Relaxed structures: Fm-3m SrO(100) on Pm-3m CsPbCl3(100)

5 cells of SrO(100) on 2 of CsPbCl3(100), with [031] along [011]; the film is strained by −2.3% and −2.3% in the plane and +1.4% along its normal. The learned potential PET-MAD placed the film on the substrate, for up to three pairs of terminations. DFT then relaxed up to 6 Å on each side of the interface, with the rest of the substrate held and the rest of the film rigid, and the same atoms of each slab alone.

The interface (24 Cl, 8 Cs, 35 O, 8 Pb and 35 Sr atoms), relaxed in r2SCAN+rVV10:
110
Lattice="5.6251 5.6251 0 -5.6251 5.6251 0 0 0 51.84" pbc="T T F"
Cl 2.775 2.801 6.661
Cl 2.775 8.427 6.661
Cs -0.008 5.624 7.206
Cs 5.617 5.624 7.206
Pb 2.801 2.815 9.432
Pb 2.801 8.44 9.432
Cl -0.008 2.798 9.57
Cl -2.832 5.627 9.566
Cl 2.793 5.627 9.566
Cl -0.008 8.424 9.57
Cs 0 0 12.357
Cl -2.813 2.813 12.357
Cl 2.813 2.813 12.357
Cs 0 5.625 12.357
Pb -2.813 2.813 15.17
Cl 0 2.813 15.17
Pb 2.813 2.813 15.17
Cl -2.813 5.625 15.17
Cl 2.813 5.625 15.17
Cl 0 8.438 15.17
Cs 0 0 17.982
Cl -2.813 2.813 17.982
Cl 2.813 2.813 17.982
Cs 0 5.625 17.982
Pb -2.813 2.813 20.795
Cl 0 2.813 20.795
Pb 2.813 2.813 20.795
Cl -2.813 5.625 20.795
Cl 2.813 5.625 20.795
Cl 0 8.438 20.795
Cs 5.602 5.637 23.473
Cs 0.016 5.651 23.473
Cl 2.805 8.428 23.529
Cl 2.795 2.855 23.738
Pb 2.798 2.852 26.369
Cl 0.018 3.63 26.367
Cl 3.554 5.631 26.364
Cl -3.605 5.704 26.353
Cl -0.055 7.721 26.351
Pb -2.831 2.864 26.66
O -2.843 2.875 28.898
Sr -0.504 4.028 29.398
Sr -3.995 5.218 29.394
Sr 3.93 6.162 29.401
Sr 0.44 7.354 29.397
O 0.522 1.768 29.664
Sr 2.778 2.881 29.726
O 1.669 5.139 29.667
O -1.737 6.247 29.66
O -0.587 9.611 29.664
Sr 0.506 1.74 32.124
Sr -2.846 2.879 32.142
O -0.623 3.98 32.077
O -3.947 5.101 32.078
Sr 1.64 5.153 32.125
Sr -1.708 6.231 32.122
O 3.881 6.281 32.078
O 0.556 7.403 32.079
Sr -0.572 9.642 32.124
O 2.779 2.879 32.151
O 0.529 1.754 34.72
O -2.846 2.879 34.72
Sr 2.779 2.879 34.72
Sr -0.596 4.004 34.72
Sr -3.971 5.129 34.72
O 1.654 5.129 34.72
O -1.721 6.254 34.72
Sr 3.904 6.254 34.72
Sr 0.529 7.379 34.72
O -0.596 9.629 34.72
Sr 0.529 1.754 37.332
Sr -2.846 2.879 37.332
O 2.779 2.879 37.332
O -0.596 4.004 37.332
O -3.971 5.129 37.332
Sr 1.654 5.129 37.332
Sr -1.721 6.254 37.332
O 3.904 6.254 37.332
O 0.529 7.379 37.332
Sr -0.596 9.629 37.332
O 0.529 1.754 39.944
O -2.846 2.879 39.944
Sr 2.779 2.879 39.944
Sr -0.596 4.004 39.944
Sr -3.971 5.129 39.944
O 1.654 5.129 39.944
O -1.721 6.254 39.944
Sr 3.904 6.254 39.944
Sr 0.529 7.379 39.944
O -0.596 9.629 39.944
O 2.78 2.88 42.548
O -0.595 4.005 42.548
O -3.97 5.13 42.548
O 3.905 6.255 42.548
O 0.53 7.38 42.548
Sr 0.529 1.756 42.555
Sr -2.846 2.881 42.555
Sr 1.654 5.131 42.555
Sr -1.721 6.256 42.555
Sr -0.596 9.631 42.555
O 0.53 1.75 45.061
O -2.845 2.875 45.061
Sr 2.78 2.879 45.147
Sr -0.595 4.004 45.147
Sr -3.97 5.129 45.147
O 1.655 5.125 45.061
O -1.72 6.25 45.061
Sr 3.905 6.254 45.147
Sr 0.53 7.379 45.147
O -0.595 9.625 45.061

The strained slab of Fm-3m SrO(100) alone (35 O and 35 Sr atoms), relaxed in r2SCAN+rVV10:
70
Lattice="5.6251 5.6251 0 -5.6251 5.6251 0 0 0 28.8" pbc="T T F"
Sr 2.777 2.885 6.608
Sr -0.599 4.01 6.608
Sr -3.974 5.135 6.608
Sr 3.901 6.26 6.608
Sr 0.526 7.385 6.609
O 0.526 1.759 6.673
O -2.849 2.884 6.673
O 1.652 5.134 6.673
O -1.724 6.259 6.673
O -0.598 9.634 6.673
Sr 0.526 1.76 9.189
Sr -2.849 2.885 9.19
O 2.777 2.885 9.162
O -0.599 4.01 9.162
O -3.974 5.135 9.162
Sr 1.651 5.135 9.19
Sr -1.724 6.26 9.19
O 3.901 6.26 9.162
O 0.526 7.385 9.162
Sr -0.599 9.636 9.19
O 0.526 1.76 11.789
O -2.849 2.885 11.789
Sr 2.777 2.885 11.789
Sr -0.598 4.01 11.789
Sr -3.974 5.135 11.789
O 1.652 5.135 11.789
O -1.724 6.26 11.789
Sr 3.902 6.26 11.789
Sr 0.526 7.385 11.789
O -0.598 9.635 11.789
Sr 0.526 1.76 14.401
Sr -2.849 2.885 14.401
O 2.777 2.885 14.401
O -0.598 4.01 14.401
O -3.974 5.135 14.401
Sr 1.652 5.135 14.401
Sr -1.724 6.26 14.401
O 3.902 6.26 14.401
O 0.526 7.385 14.401
Sr -0.598 9.635 14.401
O 0.526 1.76 17.012
O -2.849 2.885 17.012
Sr 2.777 2.885 17.012
Sr -0.598 4.01 17.012
Sr -3.974 5.135 17.012
O 1.652 5.135 17.012
O -1.724 6.26 17.012
Sr 3.902 6.26 17.012
Sr 0.526 7.385 17.012
O -0.598 9.635 17.012
Sr 0.527 1.762 19.624
Sr -2.849 2.887 19.624
O 2.777 2.886 19.617
O -0.598 4.011 19.617
O -3.973 5.136 19.617
Sr 1.652 5.137 19.624
Sr -1.723 6.262 19.624
O 3.902 6.261 19.617
O 0.527 7.386 19.617
Sr -0.598 9.637 19.624
O 0.528 1.756 22.13
O -2.847 2.881 22.13
O 1.653 5.131 22.13
O -1.722 6.256 22.13
O -0.597 9.631 22.13
Sr 2.777 2.885 22.216
Sr -0.598 4.01 22.216
Sr -3.973 5.135 22.216
Sr 3.902 6.26 22.216
Sr 0.527 7.385 22.216

The interface (24 Cl, 8 Cs, 35 O, 8 Pb and 35 Sr atoms), relaxed in r2SCAN+rVV10:
110
Lattice="5.6251 5.6251 0 -5.6251 5.6251 0 0 0 51.84" pbc="T T F"
Pb 2.801 2.806 6.756
Pb 2.801 8.431 6.756
Cl -0.003 2.8 7.15
Cl -2.82 5.62 7.15
Cl 2.805 5.62 7.15
Cl -0.003 8.426 7.15
Cl -2.815 8.428 9.431
Cl 2.81 8.428 9.431
Cs -0.002 5.618 9.478
Cs -0.002 11.243 9.478
Pb -2.813 2.813 12.303
Cl 0 2.813 12.303
Pb 2.813 2.813 12.303
Cl -2.813 5.625 12.303
Cl 2.813 5.625 12.303
Cl 0 8.438 12.303
Cs 0 0 15.115
Cl -2.813 2.813 15.115
Cl 2.813 2.813 15.115
Cs 0 5.625 15.115
Pb -2.813 2.813 17.928
Cl 0 2.813 17.928
Pb 2.813 2.813 17.928
Cl -2.813 5.625 17.928
Cl 2.813 5.625 17.928
Cl 0 8.438 17.928
Cs 0 0 20.74
Cl -2.813 2.813 20.74
Cl 2.813 2.813 20.74
Cs 0 5.625 20.74
Cl -2.801 5.615 23.27
Cl -0.002 2.783 23.536
Cl -0.005 8.456 23.477
Pb -2.807 8.429 23.627
Pb 2.799 8.428 23.62
Cl 2.787 5.618 23.959
Cs -5.359 5.649 25.942
Cs -0.276 5.569 25.987
Cl -2.85 3.229 26.367
Cl -2.806 7.997 26.377
Sr 0.145 2.836 29.425
Sr -3.225 3.941 29.354
O -0.956 5.115 29.356
O -4.393 6.186 29.41
Sr -2.132 7.366 29.357
Sr 4.611 5.069 29.526
Sr 1.297 6.238 29.499
O 0.133 8.463 29.499
O 2.365 3.988 29.571
O 3.545 7.32 29.564
O 0.138 2.842 31.978
O -3.231 3.974 31.976
Sr 2.383 3.953 32.042
Sr -0.994 5.094 31.982
O 4.645 5.087 32.014
Sr -4.351 6.21 31.993
O 1.256 6.217 32.003
O -2.113 7.329 31.975
Sr 3.518 7.354 32.04
Sr 0.14 8.463 32.018
Sr 0.139 2.84 34.615
Sr -3.236 3.965 34.615
O 2.389 3.965 34.615
O -0.986 5.09 34.615
Sr 4.639 5.09 34.615
O -4.361 6.215 34.615
Sr 1.264 6.215 34.615
Sr -2.111 7.34 34.615
O 3.514 7.34 34.615
O 0.139 8.465 34.615
O 0.139 2.84 37.226
O -3.236 3.965 37.226
Sr 2.389 3.965 37.226
Sr -0.986 5.09 37.226
O 4.639 5.09 37.226
Sr -4.361 6.215 37.226
O 1.264 6.215 37.226
O -2.111 7.34 37.226
Sr 3.514 7.34 37.226
Sr 0.139 8.465 37.226
Sr 0.139 2.84 39.838
Sr -3.236 3.965 39.838
O 2.389 3.965 39.838
O -0.986 5.09 39.838
Sr 4.639 5.09 39.838
O -4.361 6.215 39.838
Sr 1.264 6.215 39.838
Sr -2.111 7.34 39.838
O 3.514 7.34 39.838
O 0.139 8.465 39.838
O 0.14 2.841 42.442
O -3.236 3.966 42.442
Sr 2.389 3.966 42.449
Sr -0.986 5.091 42.449
O 4.64 5.091 42.442
Sr -4.361 6.216 42.449
O 1.265 6.216 42.442
O -2.111 7.341 42.442
Sr 3.514 7.341 42.449
Sr 0.139 8.466 42.449
Sr 0.14 2.84 45.041
Sr -3.235 3.965 45.041
O 2.39 3.961 44.956
O -0.985 5.086 44.956
Sr 4.64 5.09 45.041
O -4.36 6.211 44.956
Sr 1.265 6.215 45.041
Sr -2.11 7.34 45.041
O 3.516 7.336 44.956
O 0.141 8.461 44.956
